Computed properties of Cs6P2Se5S (Cm)

This crystal was derived from Cs3PS3 (R3m; itself a constructed crystal) by replacing 83.3% of the S by Se in an ordered pattern.

HSE06: hybrid DFT (VASP), gave the structure
r2SCAN: meta-GGA DFT (VASP), relaxed for itself
SevenNet-0: machine-learned potential, relaxed for itself

Computing times, on virtual CPUs of a shared Intel Xeon server
Method | k-points | One run
HSE06 (VASP) | 2×2×2 | 5.9 min on 8 CPUs
r2SCAN (VASP) | 3×3×3 | 4.4 min on 2 CPUs
SCAN+rVV10 (VASP) | 3×3×3 | 7 min on 2 CPUs
SevenNet-0 | n/a | under 1 s on 1 CPU
One run is the wall time to compute the 14-atom cell from scratch, at fixed geometry with those k-points, plus any analysis of its bands, orbitals and charges, which differs between methods. Semilocal runs correct the energies, forces and stresses of HSE06 (VASP) for a coarse k-mesh, and a single run's time leaves them out.

The formation energy's elemental references include orthorhombic P and the S8 molecule. The HSE06 k-mesh is coarse, which can put its gap about 0.05 eV off.

Method | Band gap (eV) | Formation energy (eV/atom) | Volume per atom (Å³) | Harmonic-mean electron mass (m_e)
HSE06 | 2.95 | −0.979 | 38.65 | n/a
r2SCAN | 2.32 | −1.066 | 37.42 | 0.644
SevenNet-0 | n/a | −0.932 | 40.82 | n/a

In HSE06 the gap is indirect; the conduction edge is mainly Se p and P s.

At 0 K, SevenNet-0 finds a vibration that is very soft or unstable.

The crystal is monoclinic (Cm). Its primitive cell in extended XYZ format, in Å:
14
Lattice="-5.7626 -3.3271 4.8457 0.0525 -6.5818 -4.7365 5.6738 -3.3363 4.7365" pbc="T T T"
P 0.029 -6.596 -2.009
P -0.06 -6.647 5.126
Se -0.003 -8.701 -1.137
Se -0.06 -8.732 6.022
Se -1.81 -5.57 -1.137
Se -1.866 -5.605 6.022
Se 1.748 -5.603 5.988
S 1.681 -5.641 -1.165
Cs 0.08 -2.721 0.008
Cs 0.081 -9.31 2.446
Cs 3.41 -8.489 0.008
Cs -2.296 -5.193 2.446
Cs -3.391 -8.57 0.188
Cs 2.289 -5.291 2.387